Relaxed structures: amorphous SiO2/HfO2 with an oxide layer of 50% Sr and 50% Tb

Each slab has the added oxide between SiO2 below and HfO2 above. Learned potentials melted, quenched and relaxed it. DFT then relaxed only its middle, for up to 12 steps.

A slab (Hf24O106Si24Sr4Tb4), relaxed in r2SCAN:
162
Lattice="10.5 0 0 0 10.5 0 0 0 29" pbc="T T F"
O 4.816 9.271 5.223
O 5.303 1.534 5.35
O 2.946 6.941 5.447
O 7.318 10.379 5.435
O 1.127 8.597 5.538
O 5.71 4.229 5.651
Si 5.718 0.02 5.797
O 1.994 0.681 5.867
O 5.503 6.865 5.931
Si 4.252 7.87 5.939
O 0.053 6.23 6.014
O 7.854 5.862 6.149
Si 1.434 7.113 6.133
O 9.991 10.393 6.141
Si 5.011 2.874 6.232
O 3.381 3.003 6.198
O 0.699 2.908 6.307
Si 8.499 0.38 6.447
O 8.59 2.023 6.424
Si 6.28 5.552 6.438
Si 1.025 9.971 6.366
Si 2.096 2.129 6.623
Si 9.253 5.872 6.982
Si 9.8 2.844 7.154
O 5.594 0.103 7.42
O 3.852 8.416 7.406
O 9.397 4.352 7.52
O 5.571 2.79 7.776
O 1.685 7.072 7.752
O 1.512 9.627 7.896
O 8.112 10.235 7.89
O 6.005 5.307 8.039
O 2.183 1.842 8.227
O 9.069 6.907 8.245
Si 2.499 8.381 8.288
O 10.091 1.973 8.491
Si 6.66 10.375 8.602
Si 5.738 3.947 8.915
O 6.172 8.93 9.18
Si 1.029 2.11 9.322
O 7.154 3.626 9.592
O 1.524 3.61 9.764
O 4.44 3.721 9.84
O 2.93 8.383 9.821
O 6.68 0.869 9.898
O 3.079 5.752 9.919
Si 9.055 6.954 9.916
Si 2.951 4.184 10.353
O 8.938 5.441 10.42
O 1.085 1.037 10.534
O 10.431 7.555 10.58
Si 3.418 7.108 10.7
O 7.746 7.675 10.708
Si 6.237 8.361 10.673
Si 8.081 4.135 10.795
O 5.019 7.311 11.022
O 9.105 3.062 11.351
Si 6.764 0.61 11.508
O 5.99 9.638 11.707
O 2.849 3.805 11.895
O 6.939 4.558 11.918
O 8.249 0.214 11.985
Si 1.291 0.345 11.982
O 2.414 7.05 11.957
Si 0.858 7.638 11.97
O 1.297 9.231 12.083
O 6.292 1.922 12.376
O 2.593 0.897 12.768
O 10.476 0.666 12.893
Si 6.527 3.445 13.063
O 0.154 6.931 13.199
Si 9.02 0.011 13.41
Tb 9.739 2.785 13.362
Hf 2.961 3.008 13.711
O 5.099 3.894 13.689
Sr 8.255 6.788 13.786
O 7.79 3.632 14.066
O 8.903 9.096 14.083
Tb 3.186 9.726 14.326
O 8.698 1.17 14.51
O 1.097 2.724 14.469
O 2.745 4.755 14.601
Hf 4.514 5.726 14.685
O 3.628 7.524 14.654
O 6.2 6.706 14.977
O 3.576 1.869 15.319
Sr 1.212 6.534 15.487
O 4.914 10.022 15.599
O 1.604 9.484 15.696
O 9.133 6.146 16.023
Sr 8.777 10.033 16.405
Sr 8.365 3.615 16.505
Tb 5.084 8.031 16.54
Tb 1.708 2.252 16.586
O 6.088 2.976 16.58
Hf 5.046 1.266 16.744
O 4.444 5.59 16.706
O 0.832 4.326 16.906
O 7.168 8.37 17.268
O 0.2 0.791 17.425
O 2.871 7.733 17.457
O 3.121 0.419 17.632
O 6.594 0.348 17.68
Hf 8.306 6.768 17.674
O 10.283 8.476 17.748
Hf 1.658 9.376 17.685
O 7.157 5.195 17.94
Hf 5.325 4.406 17.97
O 4.242 2.65 18.254
O 9.439 3.125 18.835
Hf 0.524 4.418 18.794
O 5.059 8.177 18.941
O 1.598 2.661 19.01
O 9.77 6.081 18.99
Hf 6.649 9.471 19.15
Hf 10.235 1.375 19.317
Hf 3.282 1.351 19.439
Hf 3.372 7.018 19.357
O 8.213 8.111 19.539
O 4.71 5.4 19.632
O 1.7 8.253 19.618
Hf 10.192 7.944 19.731
O 8.692 0.169 19.779
O 1.507 0.255 19.822
O 1.83 5.529 19.829
O 4.985 0.223 19.878
O 3.326 1.539 21.475
O 6.822 1.535 21.477
O 10.327 1.534 21.481
O 3.329 6.789 21.483
O 6.824 6.785 21.486
O 10.324 6.784 21.485
O 3.321 4.262 21.677
O 6.823 4.261 21.677
O 10.327 4.258 21.676
O 3.322 9.513 21.68
O 6.825 9.508 21.675
O 10.324 9.509 21.672
Hf 1.573 0.125 21.962
Hf 5.075 0.123 21.963
Hf 8.573 0.124 21.962
Hf 1.574 5.373 21.97
Hf 5.073 5.375 21.97
Hf 8.576 5.375 21.968
Hf 3.323 2.786 23.062
Hf 6.822 2.787 23.06
Hf 10.324 2.788 23.063
Hf 3.324 8.039 23.067
Hf 6.825 8.037 23.067
Hf 10.324 8.041 23.064
O 1.581 1.492 23.435
O 5.075 1.492 23.435
O 8.567 1.496 23.433
O 1.58 6.745 23.439
O 5.074 6.742 23.445
O 8.576 6.744 23.441
O 1.572 3.933 23.495
O 5.07 3.933 23.491
O 8.575 3.935 23.488
O 1.57 9.186 23.489
O 5.075 9.182 23.488
O 8.575 9.186 23.488

A slab (Hf24O106Si24Sr4Tb4), relaxed in r2SCAN:
162
Lattice="10.5 0 0 0 10.5 0 0 0 29" pbc="T T F"
O 3.835 1.949 5.168
O 5.42 7.312 5.166
O 4.566 9.791 5.25
O 7.179 9.641 5.328
O 4.214 4.76 5.414
O 2.009 0.063 5.601
O 2.869 7.014 5.705
O 0.617 8.298 5.658
Si 5.799 8.831 5.732
O 9.753 10.49 5.659
Si 3.579 0.453 5.81
O 0.619 5.64 5.793
Si 4.319 6.324 5.91
O 7.817 1.751 6.017
Si 3.627 3.347 6.013
Si 8.202 0.136 6.14
O 2.006 3.444 6.191
Si 0.658 9.84 6.155
O 9.778 3.491 6.301
Si 1.352 7.005 6.254
Si 0.667 4.243 6.624
Si 8.435 2.931 7.001
O 5.976 8.555 7.325
O 3.978 0.544 7.388
O 4.425 3.103 7.409
O 7.401 4.099 7.524
O 4.625 6.351 7.512
O 8.092 10.269 7.734
O 0.725 9.852 7.764
O 1.272 7.04 7.887
Si 4.677 1.736 8.247
O 0.771 4.534 8.222
Si 5.634 7.336 8.338
O 8.822 2.155 8.368
O 6.238 1.427 8.571
Si 7.788 0.97 8.783
O 6.863 6.361 8.788
Si 6.946 4.757 8.996
Si 1.42 5.798 8.968
O 2.945 5.314 9.12
Si 1.11 9.484 9.307
O 5.442 4.5 9.64
O 5.009 8.144 9.565
O 3.928 1.841 9.679
O 2.332 8.427 9.779
O 1.635 0.373 9.958
O 8.039 4.434 10.131
O 10.189 9.203 10.076
O 8.064 0.42 10.251
Si 4.03 5.056 10.273
O 0.739 6.062 10.394
Si 3.725 8.085 10.596
O 4.008 6.485 11.08
Si 9.228 10.127 11.071
Si 3.783 2.315 11.21
O 3.539 3.903 11.279
Si 1.33 0.567 11.532
O 10.229 0.81 11.698
Si 8.148 4.513 11.789
O 4.171 8.954 11.826
O 2.504 1.607 11.994
O 5.098 1.942 12.044
Si 0.499 5.835 11.996
Sr 6.453 7.787 11.971
O 8.5 9.207 12.143
O 9.754 4.784 12.174
O 7.642 3.022 12.274
O 7.316 5.681 12.446
O 1.577 9.707 12.391
O 0.085 7.312 12.62
O 1.805 5.422 12.831
Si 6.461 2.138 12.962
Si 0.895 8.55 13.338
O 6.797 0.65 13.367
Sr 3.886 10.297 13.78
O 2.188 7.977 14.11
O 5.96 2.897 14.301
O 6.254 8.408 14.343
O 10.344 9.274 14.314
Tb 8.036 9.687 14.316
Hf 2.685 6.049 14.556
O 4.176 4.917 15.406
Sr 9.322 5.999 15.367
O 1.911 0.72 15.573
O 1.309 5.277 15.591
O 8.546 0.667 15.988
Hf 5.722 3.718 15.986
O 4.378 10.115 16.201
Tb 0.094 10.282 16.218
O 7.531 4.602 16.296
O 3.424 7.266 16.322
Tb 5.464 8.212 16.294
O 8.773 8.256 16.264
O 4.168 2.627 16.863
Hf 3.163 0.894 17.091
Tb 2.631 4.406 17.257
O 6.709 2.643 17.657
O 6.593 6.777 17.729
Hf 7.869 0.944 17.831
O 1.631 9.538 17.803
O 6.748 9.581 17.797
O 1.706 2.499 17.901
O 9.166 6.022 17.953
O 1.48 6.247 18.035
Hf 2.671 7.811 18.067
Hf 8.258 7.972 18.15
O 9.261 2.392 18.301
Hf 8.139 4.188 18.265
O 9.417 10.104 18.354
O 4.305 5.099 18.576
O 4.129 0.435 18.938
O 4.441 8.026 18.974
Sr 4.927 2.748 19.392
Hf 5.626 6.293 19.401
Hf 0.486 2.749 19.471
Hf 0.157 6.06 19.521
Hf 5.605 9.757 19.517
O 9.699 7.888 19.615
Hf 0.445 9.57 19.562
O 9.621 4.348 19.729
O 6.844 4.618 19.775
O 6.894 0.807 19.865
O 1.217 0.9 20.015
O 1.633 4.39 19.956
O 1.718 7.969 19.985
O 6.892 7.995 19.994
O 0.42 2.673 21.624
O 5.666 2.689 21.623
O 0.424 6.176 21.625
O 5.669 6.179 21.623
O 0.417 9.682 21.618
O 5.667 9.676 21.616
O 2.944 2.683 21.822
O 8.194 2.682 21.817
O 2.947 6.18 21.819
O 8.199 6.177 21.812
O 2.944 9.681 21.811
O 8.191 9.678 21.822
Hf 1.829 0.93 22.105
Hf 7.082 0.931 22.104
Hf 1.831 4.431 22.11
Hf 7.078 4.431 22.108
Hf 1.832 7.931 22.102
Hf 7.08 7.926 22.104
Hf 4.415 2.682 23.209
Hf 9.665 2.678 23.206
Hf 4.417 6.181 23.208
Hf 9.665 6.176 23.205
Hf 4.415 9.68 23.199
Hf 9.668 9.677 23.203
O 0.458 0.926 23.578
O 3.268 0.929 23.63
O 5.708 0.932 23.571
O 8.518 0.931 23.631
O 0.458 4.426 23.58
O 3.268 4.434 23.639
O 5.709 4.433 23.582
O 8.517 4.431 23.634
O 0.459 7.933 23.572
O 3.268 7.934 23.629
O 5.709 7.931 23.575
O 8.518 7.923 23.631

A slab (Hf24O106Si24Sr4Tb4), relaxed in r2SCAN:
162
Lattice="10.5 0 0 0 10.5 0 0 0 29" pbc="T T F"
O 3.696 0.195 5.148
O 1.957 2.213 5.186
O 0.95 10.071 5.235
O 6.264 9.827 5.348
O 7.103 7.134 5.521
O 8.821 9.131 5.531
Si 2.177 0.62 5.608
O 6.562 4.452 5.616
O 9.173 5.46 5.612
O 1.336 4.87 5.702
O 0.394 7.495 5.863
Si 5.102 0.3 6.004
O 3.919 3.954 5.96
Si 7.304 8.705 5.976
Si 10.387 9.056 6.019
O 5.554 1.892 6.124
Si 2.313 3.588 6.052
Si 7.601 5.665 6.058
Si 0.138 5.901 6.213
Si 5.445 3.518 6.418
O 2.238 0.575 7.216
O 4.855 10.169 7.489
O 2.057 3.175 7.599
O 6.982 8.707 7.589
O 10.259 9.547 7.561
O 7.612 5.646 7.681
O 0.058 5.784 7.827
O 5.776 3.847 8.008
Si 1.889 1.726 8.284
O 4.657 7.613 8.394
Si 5.565 8.991 8.354
O 0.335 1.472 8.68
O 2.072 7.235 8.692
Si 6.919 4.729 8.812
Si 10.296 10.442 8.89
Si 0.763 6.346 9.182
O 2.79 1.24 9.534
Si 3.4 7.653 9.472
O 8.838 10.219 9.617
O 7.89 3.773 9.711
O 1.371 4.955 9.757
O 6.135 9.532 9.782
O 6.362 5.825 9.875
O 3.318 9.191 10.046
O 0.825 10.019 10.124
O 10.399 7.084 10.264
Si 2.393 10.449 10.429
Si 7.6 9.534 10.503
O 3.683 6.744 10.764
O 7.829 7.94 10.947
Si 7.086 6.503 11.145
O 2.222 3.106 11.173
O 10.104 3.516 11.2
Si 8.494 3.847 11.24
Si 1.095 4.28 11.171
O 4.781 2.137 11.608
O 8.208 5.43 11.727
O 7.59 10.441 11.812
O 2.365 0.35 11.995
Si 3.616 3.132 12.007
O 7.928 2.732 12.245
O 4.157 4.639 12.218
Si 4.268 6.264 12.189
O 5.892 6.699 12.228
Sr 9.889 0.923 12.25
O 1.213 5.225 12.432
Sr 10.198 7.072 12.633
Tb 6.284 1.365 12.914
Si 2.632 1.002 13.499
O 3.016 2.622 13.478
O 3.674 6.863 13.527
O 9.326 9.705 14.123
O 3.897 0.292 14.158
O 1.185 0.88 14.184
Sr 2.362 5.013 14.534
O 6.609 10.03 14.477
O 10.434 5.901 14.766
Sr 5.799 7.319 14.758
O 5.84 4.991 14.942
O 6.083 2.273 15.045
Si 8.052 9.722 15.144
Si 6.492 3.751 15.634
O 8.175 3.749 15.786
Tb 0.222 10.369 15.854
Tb 5.058 0.268 15.964
O 7.996 8.292 15.966
O 8.451 0.412 16.209
O 1.003 3.672 16.184
Hf 9.87 4.813 16.177
O 0.875 8.479 16.443
O 5.085 8.723 16.505
O 6.159 3.675 17.285
Tb 8.182 2.199 17.604
O 0.041 1.134 17.74
O 9.683 6.205 17.729
O 3.087 1.517 17.842
O 6.024 1.191 17.869
O 3.068 4.05 17.926
O 6.415 6.603 17.9
Hf 8.202 7.758 17.935
O 3.034 6.806 18.021
O 2.999 9.331 18
Hf 1.308 2.888 18.072
O 9.847 3.622 18.09
Hf 1.377 8.112 18.272
Hf 4.734 8.087 18.324
Hf 4.638 2.84 18.353
O 9.689 8.992 18.554
O 6.853 9.033 18.692
Hf 2.966 0.205 19.49
Hf 10.178 0.19 19.517
Hf 9.785 5.151 19.534
Hf 2.94 5.435 19.494
Hf 6.478 5.439 19.548
Hf 6.329 0.178 19.584
O 7.98 4.152 19.6
O 1.205 4.268 19.599
O 8.252 1.093 19.714
O 4.804 4.265 19.733
O 1.315 9.531 19.802
O 4.652 9.543 19.8
O 1.273 1.586 19.949
O 1.169 6.743 19.907
O 8.242 6.743 19.922
O 4.679 1.586 20.012
O 4.732 6.777 20.013
O 2.962 0.381 21.636
O 6.466 0.381 21.637
O 9.965 0.38 21.638
O 2.969 5.631 21.637
O 6.471 5.631 21.633
O 9.967 5.63 21.635
O 2.97 2.908 21.837
O 6.472 2.909 21.834
O 9.97 2.909 21.835
O 2.969 8.16 21.831
O 6.468 8.159 21.828
O 9.97 8.158 21.831
Hf 1.218 1.797 22.122
Hf 4.722 1.798 22.121
Hf 8.22 1.796 22.123
Hf 1.219 7.047 22.118
Hf 4.718 7.047 22.116
Hf 8.219 7.047 22.116
Hf 2.97 4.382 23.223
Hf 6.472 4.386 23.221
Hf 9.97 4.382 23.223
Hf 2.968 9.634 23.221
Hf 6.467 9.631 23.22
Hf 9.967 9.633 23.221
O 1.216 0.428 23.595
O 4.716 0.429 23.593
O 8.217 0.429 23.598
O 4.723 3.239 23.647
O 8.22 3.24 23.648
O 1.22 5.678 23.591
O 4.722 5.679 23.59
O 8.219 5.682 23.594
O 1.218 8.487 23.643
O 4.719 8.487 23.644
O 8.216 8.488 23.64
O 1.219 3.236 23.651

A slab (Hf24O106Si24Sr4Tb4), relaxed in r2SCAN:
162
Lattice="10.5 0 0 0 10.5 0 0 0 29" pbc="T T F"
O 8.274 3.358 5.129
O 6.327 1.685 5.21
O 5.627 4.313 5.444
O 10.084 5.055 5.538
O 4.597 10.316 5.57
O 1.891 0.118 5.669
Si 6.782 3.162 5.7
O 0.167 2.249 5.843
Si 9.652 3.538 5.984
O 1.067 7.062 5.991
O 9.02 7.674 6.01
O 9.786 10.264 5.97
Si 5.993 0.391 6.138
O 7.184 9.766 6.072
O 3.271 8.268 6.21
O 3.303 5.57 6.285
Si 10.114 6.482 6.348
Si 3.222 9.884 6.29
Si 0.534 0.724 6.372
Si 8.67 9.215 6.5
Si 4.653 4.762 6.71
Si 2.508 6.942 6.702
O 6.888 3.154 7.329
O 4.352 3.371 7.546
O 9.363 3.619 7.568
O 5.704 0.952 7.662
O 5.41 5.811 7.676
O 3.261 10.345 7.842
O 9.987 6.098 7.94
O 0.81 0.624 8.002
Si 5.638 2.513 8.135
O 8.748 9.251 8.122
O 2.224 7.022 8.295
Si 9.175 4.836 8.606
O 6.569 7.898 8.62
Si 2.168 0.381 8.892
O 7.698 5.417 8.87
Si 6.348 6.304 8.875
Si 7.78 8.735 9.338
O 5.782 2.77 9.684
Si 1.962 7.807 9.735
O 2.401 1.669 9.798
O 1.901 9.504 9.784
O 9.832 4.238 9.903
O 0.469 7.382 10.092
O 7.257 10.04 10.136
O 5.744 6.099 10.378
O 8.495 7.707 10.389
O 2.938 7.419 10.959
Si 5.46 2.762 11.244
O 1.506 3.846 11.231
Si 9.837 7.256 11.229
Si 2.327 2.452 11.282
Si 10.386 4.198 11.411
O 3.894 2.772 11.564
Sr 0.081 0.032 11.685
Si 7.038 10.483 11.715
O 6.076 1.399 11.838
Si 5.813 5.671 11.94
O 9.956 5.745 11.896
O 6.038 4.045 12.002
O 8.426 0.539 12.248
O 9.779 2.985 12.21
O 1.929 1.332 12.336
O 10.071 8.3 12.412
O 6.125 9.436 12.471
Si 3.065 7.16 12.613
O 4.509 6.294 12.684
Sr 4.097 0.266 12.913
O 7.08 6.112 12.858
O 1.848 6.391 13.284
O 3.304 8.563 13.42
Tb 8.478 2.244 13.83
Si 7.735 5.575 14.326
Tb 0.026 7.146 14.331
O 8.832 4.422 14.371
Sr 5.86 7.98 14.4
O 7.729 0.35 14.77
O 8.331 6.944 14.872
O 10.062 1.558 15.146
O 6.353 5.091 15.126
O 0.403 9.155 15.234
O 4.691 10.428 15.222
O 4.427 3.165 15.68
Tb 2.673 9.309 15.757
O 7.016 2.594 15.877
Hf 9.348 10.353 15.873
Si 5.859 3.769 15.965
Sr 0.291 3.845 16.054
Hf 6.312 0.279 16.221
O 4.147 7.78 16.244
O 7.406 9.015 16.253
O 0.523 6.465 16.386
O 2.462 0.443 17.261
O 8.522 0.895 17.48
Tb 3.598 2.264 17.59
O 5.955 4.104 17.613
O 2.079 3.799 17.66
O 9.492 9.141 17.741
O 5.75 1.463 17.838
O 9.136 3.775 17.821
O 2.19 8.492 17.937
O 5.663 9.422 17.913
Hf 0.331 7.566 17.991
Hf 7.542 2.585 18.147
Hf 7.534 8.123 18.05
Hf 4.221 7.806 18.188
O 8.873 6.671 18.451
O 6.066 6.808 18.554
O 3.702 6.061 19.024
Hf 2.108 10.262 19.245
O 0.496 0.952 19.251
O 0.703 6.103 19.271
Hf 9.307 0.011 19.395
Hf 2.16 4.699 19.373
Hf 9.402 4.943 19.403
Hf 5.516 5.032 19.386
Hf 5.592 0.173 19.511
O 3.773 1 19.514
O 7.504 1.264 19.731
O 4.018 3.693 19.801
O 7.414 4.051 19.793
O 7.536 9.093 19.79
O 0.405 8.962 19.866
O 4.011 9.001 19.867
O 0.43 3.719 19.953
O 2.207 4.934 21.516
O 5.708 4.939 21.517
O 9.199 4.939 21.518
O 2.207 10.183 21.511
O 5.708 10.187 21.513
O 9.198 10.188 21.512
O 2.21 2.408 21.707
O 5.712 2.41 21.712
O 9.209 2.412 21.71
O 2.209 7.657 21.709
O 5.709 7.66 21.713
O 9.208 7.66 21.711
Hf 0.46 3.523 21.999
Hf 3.96 3.524 21.998
Hf 7.459 3.528 22.001
Hf 0.46 8.772 21.994
Hf 3.961 8.773 21.996
Hf 7.459 8.777 21.998
Hf 2.21 0.936 23.094
Hf 5.71 0.937 23.098
Hf 9.208 0.938 23.097
Hf 2.209 6.187 23.099
Hf 5.71 6.188 23.102
Hf 9.208 6.189 23.102
O 0.461 2.083 23.523
O 3.959 2.083 23.524
O 7.461 2.085 23.525
O 0.458 4.893 23.47
O 3.959 4.892 23.472
O 7.457 4.895 23.48
O 0.46 7.335 23.524
O 3.959 7.335 23.526
O 7.461 7.336 23.527
O 0.457 10.142 23.464
O 3.959 10.142 23.467
O 7.458 10.144 23.474

A slab (Hf24O106Si24Sr4Tb4), relaxed in r2SCAN:
162
Lattice="10.5 0 0 0 10.5 0 0 0 30" pbc="T T F"
O 10.432 10.447 5.455
O 2.629 0.649 5.556
O 0.204 5.222 5.553
O 7.85 9.579 5.579
O 0.784 2.546 5.734
O 2.8 4.302 5.673
O 8.093 5.905 5.744
O 5.471 4.987 5.785
O 6.049 7.687 5.938
O 9.876 7.841 5.907
Si 1.084 0.961 6.037
O 5.212 10.276 5.952
Si 1.238 4.073 6.135
Si 9.383 9.387 6.148
O 4.524 2.376 6.269
Si 6.55 6.152 6.251
Si 9.622 6.257 6.254
Si 6.425 9.243 6.336
Si 4.026 0.804 6.425
Si 4.257 4.004 6.368
O 1.032 0.646 7.625
O 1.184 4.244 7.746
O 6.723 6.075 7.846
O 9.28 9.691 7.754
O 4.113 4.438 7.926
O 9.85 6.064 7.873
O 6.734 9.429 7.939
O 3.598 0.367 7.958
Si 2.177 0.593 8.747
Si 8.024 10.09 8.702
O 7.815 1.216 8.792
Si 0.467 5.274 8.767
O 4.525 7.631 8.772
O 5.628 2.714 9.072
Si 5.827 6.637 9.101
O 1.239 6.538 9.412
Si 4.563 4.04 9.475
O 2.371 9.587 9.489
Si 6.899 2.111 9.797
Si 3.723 8.678 9.81
O 2.186 1.752 9.859
O 10.21 4.443 9.922
O 5.531 5.27 9.959
O 3.107 5.025 10.215
O 6.731 7.436 10.162
O 8.536 9.525 10.171
O 7.848 3.275 10.356
O 4.888 9.598 10.453
Si 2.267 6.31 10.617
O 4.244 3.148 10.891
Si 8.954 4.278 10.92
O 3.176 7.62 10.937
O 6.398 1.214 11.088
Si 3.026 2.141 11.206
O 8.259 5.685 11.294
Si 5.226 0.174 11.61
Si 7.187 6.857 11.608
Si 9.058 9.088 11.669
O 3.773 0.89 11.909
O 10.352 8.042 11.899
O 1.579 6.053 12.098
O 2.062 2.906 12.233
O 9.506 3.601 12.277
O 7.868 8.161 12.329
Sr 4.152 5.031 12.584
O 6.004 6.49 12.636
O 9.392 10.355 12.582
Si 0.475 6.935 12.967
O 5.838 10.129 12.967
O 9.873 5.887 13.572
Sr 7.674 1.181 13.726
Si 9.738 4.261 13.75
Si 1.972 2.833 13.874
Tb 5.725 8.217 14.139
O 1.172 7.758 14.167
O 1.629 1.318 14.253
O 0.721 3.789 14.282
Tb 0.504 9.92 14.271
O 3.397 3.512 14.365
O 8.673 3.562 14.717
O 3.811 8.857 14.749
O 9.206 10.422 15.418
O 4.527 6.298 15.734
O 7.095 8.005 15.739
O 6.331 0.277 15.791
Sr 3.755 0.656 15.796
Hf 2.692 7.773 15.99
O 1.738 9.789 16.096
Sr 10.225 2.358 16.227
Hf 3.506 4.429 16.326
O 2.018 5.809 16.265
O 2.196 2.809 16.543
Hf 7.741 9.755 16.633
O 5.311 3.913 17.232
Tb 6.423 6.391 17.268
O 1.038 7.81 17.423
O 8.176 1.026 17.808
O 3.447 8.49 17.802
O 0.446 1.081 18.127
Hf 1.501 9.697 18.138
O 3.075 0.886 18.212
Hf 7.026 2.66 18.173
O 7.675 4.601 18.191
Hf 1.2 5.971 18.23
O 7.663 8.247 18.187
O 0.149 4.115 18.307
O 2.81 4.497 18.296
Hf 1.795 2.647 18.602
O 5.024 6.467 18.93
O 9.949 6.461 19.127
O 10.199 9.439 19.122
O 5.543 2.163 19.285
Tb 4.571 4.319 19.561
Hf 9.533 0.901 19.667
O 8.386 2.666 19.738
Hf 3.924 7.946 19.739
Hf 9.089 4.693 19.754
Hf 8.773 8.117 19.796
O 2.255 6.51 19.861
Hf 4.06 0.797 19.966
O 5.14 9.642 19.996
O 2.376 9.702 20.036
O 3.144 2.676 20.173
O 0.6 2.407 20.304
O 7.844 6.27 20.387
O 8.063 9.992 20.367
O 10.472 4.757 21.481
O 5.277 7.72 21.459
O 10.449 0.536 21.625
O 5.341 4.691 21.583
O 0.076 7.93 21.629
O 2.623 7.987 21.701
O 2.64 0.869 21.846
O 5.435 1.021 21.758
O 2.701 4.525 21.76
Hf 1.8 2.733 21.988
O 7.895 4.226 22.05
Hf 1.594 6.188 22.006
Hf 6.627 9.682 21.994
Hf 1.512 9.683 22.07
Hf 6.836 6.052 22.177
O 7.871 8.078 22.221
O 7.946 0.593 22.646
Hf 6.748 2.531 23.136
Hf 4.11 7.96 23.115
Hf 9.474 4.411 23.234
Hf 4.23 4.661 23.269
Hf 9.533 7.753 23.272
Hf 4.162 0.774 23.367
Hf 9.707 1.074 23.367
O 3.387 2.738 23.438
O 0.471 2.737 23.513
O 0.28 6.163 23.576
O 2.967 6.278 23.604
O 5.459 6.49 23.551
O 5.406 9.497 23.563
O 8.34 6.103 23.695
O 2.856 9.62 23.677
O 10.379 9.648 23.72
O 8.558 2.683 24.076
O 5.919 4.016 24.055
O 5.688 1.464 24.375

A slab (Hf24O106Si24Sr4Tb4), relaxed in r2SCAN:
162
Lattice="10.5 0 0 0 10.5 0 0 0 29" pbc="T T F"
O 8.019 7.15 5.107
O 6.321 9.27 5.213
O 5.318 6.712 5.359
O 4.869 4.063 5.5
O 8.17 0.663 5.562
O 5.598 1.404 5.734
Si 6.573 7.713 5.685
O 0.346 6.641 5.754
O 3.066 2.214 5.912
Si 6.651 0.181 5.999
O 2.818 5.676 6.006
Si 4.449 5.534 6.1
Si 9.285 6.987 6.146
O 0.367 1.914 6.151
Si 4.62 2.615 6.232
O 8.524 3.012 6.332
Si 9.27 1.555 6.428
O 1.88 10.378 6.478
Si 1.857 1.486 6.71
Si 1.638 6.504 6.756
O 9.398 8.479 6.798
O 8.886 5.684 7.028
O 2.342 7.92 7.076
O 6.735 7.722 7.305
Si 8.494 4.187 7.444
O 6.513 10.289 7.597
O 4.791 5.529 7.695
Si 1.972 9.331 7.711
O 9.37 0.597 7.751
O 4.869 2.918 7.834
O 7.057 4.287 8.145
Si 9.541 9.507 8.054
O 1.124 5.967 8.223
O 2.27 1.735 8.297
Si 6.81 8.898 8.415
O 9.59 3.572 8.472
Si 5.484 4.293 8.489
O 0.569 9.319 8.547
O 3.149 9.835 8.703
O 8.333 9.068 9.044
Si 3.175 0.866 9.367
Si 0.296 5.841 9.651
O 5.816 8.61 9.656
O 9.207 6.026 9.764
O 4.651 1.221 9.964
Si 10.013 3.275 10.005
O 5.295 4.531 10.023
O 0.719 4.335 10.187
O 10.496 1.779 10.351
O 3.604 6.607 10.636
O 2.342 0.707 10.715
O 0.83 6.826 10.876
O 8.774 3.583 11.041
Si 4.378 5.357 11.114
Sr 2.494 8.613 11.19
Si 6.016 8.888 11.277
O 6.562 10.457 11.326
Si 5.517 1.218 11.379
Si 0.992 1.176 11.514
O 6.471 2.538 11.513
Tb 7.797 5.84 11.532
O 3.443 4.069 11.673
O 7.202 7.969 11.83
Si 7.966 2.76 12.248
O 4.701 8.97 12.216
O 0.553 10.305 12.157
O 5.514 5.492 12.27
O 1.466 2.422 12.449
Si 0.492 6.448 12.464
Si 2.178 3.846 12.678
O 1.003 4.942 12.747
O 4.696 1.289 12.771
O 9.429 6.523 12.812
Sr 8.929 9.631 12.759
O 8.612 1.479 12.854
O 7.583 3.994 13.245
O 1.378 7.568 13.248
Tb 5.201 3.677 13.506
O 2.951 4.027 14.108
Tb 4.614 10.009 14.245
O 5.702 5.085 15.122
Hf 1.164 7.85 15.238
O 9.929 8.719 15.187
O 4.618 7.763 15.257
O 1.838 2.049 15.362
O 2.708 9.252 15.429
Sr 8.431 4.862 15.462
O 0.906 5.908 15.453
O 6.597 10.156 15.458
O 4.698 1.516 15.569
Hf 1.651 4.032 15.778
Si 5.508 6.514 15.779
O 6.99 7.163 16.12
O 10.317 3.545 16.388
Tb 8.202 8.987 16.394
O 7.778 2.637 16.467
Hf 6.402 1.301 16.675
Hf 2.966 1.563 16.797
Hf 3.638 8.366 17.119
O 2.831 3.529 17.315
O 4.844 6.39 17.317
O 1.889 7.466 17.378
Hf 9.618 2.14 17.576
O 8.37 0.387 17.677
O 0.998 1.208 17.831
O 7.979 5.571 17.833
O 3.275 10.264 17.763
O 5.155 1.519 18.23
O 5.335 8.765 18.327
Hf 6.57 6.961 18.357
O 7.994 8.348 18.54
O 9.193 3.225 19.091
O 0.075 8.92 19.24
Hf 1.495 7.287 19.428
Hf 1.42 10.453 19.414
Hf 4.758 10.373 19.453
Sr 3.783 3.83 19.604
Hf 8.667 5.016 19.578
O 2.77 8.82 19.639
Hf 8.589 9.97 19.584
O 6.713 0.294 19.998
O 10.08 0.793 20.02
O 6.768 5.969 20.038
O 2.929 6.064 19.984
O 10.237 6.148 19.956
O 3.127 1.05 20.053
O 1.392 4.787 21.672
O 4.887 4.788 21.675
O 8.397 4.791 21.675
O 1.387 10.038 21.667
O 4.897 10.039 21.668
O 8.392 10.04 21.668
O 1.396 2.066 21.856
O 4.89 2.067 21.861
O 8.393 2.066 21.861
O 1.393 7.312 21.865
O 4.892 7.315 21.863
O 8.39 7.315 21.863
Hf 3.142 0.949 22.146
Hf 6.642 0.95 22.149
Hf 10.144 0.947 22.148
Hf 3.142 6.196 22.158
Hf 6.641 6.199 22.155
Hf 10.141 6.196 22.158
Hf 1.394 3.531 23.254
Hf 4.891 3.532 23.256
Hf 8.395 3.532 23.254
Hf 1.392 8.782 23.252
Hf 4.893 8.783 23.252
Hf 8.392 8.786 23.253
O 3.138 4.822 23.631
O 6.642 4.825 23.626
O 10.146 4.824 23.632
O 3.139 10.073 23.614
O 6.644 10.078 23.624
O 10.141 10.076 23.623
O 3.142 2.379 23.681
O 6.642 2.385 23.677
O 10.146 2.382 23.674
O 3.144 7.633 23.684
O 6.64 7.635 23.681
O 10.14 7.635 23.68
